Relaxed surfaces of Ca3N2 (Ia-3)

Miller indices refer to the conventional cell with roughly a = 11.4 Å. A slab's termination, or an adsorbate's site, needn't be the most stable one. Unless it was free, the lattice is the bulk crystal's, which may come from another functional.

A (211) slab (72 Ca and 48 N atoms), relaxed in r2SCAN with the first 48 atoms held:
120
Lattice="9.8747 0 0 0 16.1253 0 0 0 29.1641" pbc="T T F"
Ca 0.867 3.68 12.023
N 3.551 8.38 11.978
Ca 0.678 0.351 12.157
N 3.292 4.031 12.161
Ca 5.905 7.711 12.165
N 3.292 12.094 12.161
Ca 5.716 4.383 12.299
N 3.032 15.808 12.344
Ca 3.969 1.837 13.023
Ca 9.197 6.219 13.019
N 6.842 9.761 13.141
Ca 9.288 9.962 13.051
Ca 4.452 13.993 13.193
Ca 4.452 10.25 13.29
N 6.324 2.333 13.508
Ca 9.288 13.931 13.562
N 6.842 6.047 13.691
N 6.842 14.11 13.691
Ca 2.424 8.007 14.115
Ca 7.451 0.295 14.253
N 0.259 4.349 14.305
Ca 2.132 12.15 14.322
N 0 0 14.488
Ca 2.705 4.327 14.525
N 0 8.063 14.488
Ca 7.169 11.799 14.452
Ca 7.743 3.975 14.655
N 9.616 11.777 14.672
Ca 2.424 15.83 14.724
Ca 7.451 8.119 14.862
N 3.032 2.016 15.286
N 3.032 10.078 15.286
Ca 0.586 2.195 15.415
N 3.551 13.792 15.469
Ca 5.423 5.875 15.687
Ca 5.423 2.132 15.784
N 3.032 6.364 15.835
Ca 0.586 6.163 15.926
Ca 0.678 9.906 15.958
Ca 5.905 14.289 15.954
N 6.842 0.317 16.633
Ca 4.159 11.743 16.678
N 6.583 4.031 16.816
Ca 3.969 8.414 16.812
N 6.583 12.094 16.816
Ca 9.197 15.774 16.82
N 6.324 7.745 16.999
Ca 9.007 12.445 16.954
Ca 3.029 15.752 7.462
Ca 2.84 12.327 7.609
Ca 0.863 9.845 8.346
Ca 5.952 1.833 8.392
Ca 1.56 5.946 8.412
Ca 6.112 14.103 8.427
N 3.605 1.515 8.686
Ca 1.365 2.082 8.768
Ca 5.937 5.932 8.908
N 3.766 14.05 8.897
N 2.948 10.528 8.982
N 3.646 6.048 9.23
Ca 9.005 15.977 9.445
Ca 4.201 8.423 9.46
Ca 8.698 4.077 9.675
Ca 3.912 3.722 9.846
N 6.663 16.099 9.763
N 6.356 3.661 9.942
Ca 9.178 12.369 9.878
N 6.849 12.48 9.901
Ca 8.915 7.699 10.005
N 6.577 7.908 9.954
Ca 4.519 12.011 10.141
Ca 4.256 16.068 10.28
N 9.657 1.982 10.55
N 9.612 10.036 10.498
N 0.255 5.695 10.678
Ca 7.177 10.18 10.656
Ca 2.111 13.888 10.962
Ca 2.116 10.175 11.157
N 9.627 14.416 11.168
Ca 7.275 1.833 11.283
Ca 2.644 6.266 11.325
Ca 7.188 14.252 11.359
N 0.224 1.789 17.724
Ca 2.657 1.912 17.666
Ca 7.804 5.844 17.746
Ca 2.504 14.296 17.716
Ca 7.251 9.745 17.89
Ca 7.792 2.229 17.991
N 9.747 10.328 18.128
Ca 2.819 5.815 18.252
N 0.411 6.142 18.297
N 0.146 14.065 18.391
Ca 1.123 8.281 18.737
Ca 5.568 0.088 18.811
Ca 0.506 3.893 19.039
N 3.39 8.125 19.041
N 3.358 12.381 19.033
N 3.127 0.004 19.229
N 2.983 3.65 19.163
Ca 5.503 3.991 19.17
Ca 5.878 12.399 19.156
N 9.377 10.156 19.44
Ca 5.687 7.611 19.514
Ca 1.035 12.108 19.455
Ca 0.698 0.327 19.586
N 8.019 4.559 19.813
N 7.027 5.673 19.931
N 9.039 8.948 19.884
N 6.089 10.093 19.895
Ca 3.837 10.149 20.078
Ca 8.416 14.415 20.186
N 6.049 14.447 20.294
N 5.829 1.939 20.356
Ca 9.062 6.564 20.375
Ca 3.743 14.231 20.558
Ca 3.583 1.998 20.651
N 8.627 0.525 20.83
Ca 7.8 2.697 21.223
Ca 7.779 10.316 21.266
Ca 6.562 0.065 21.69
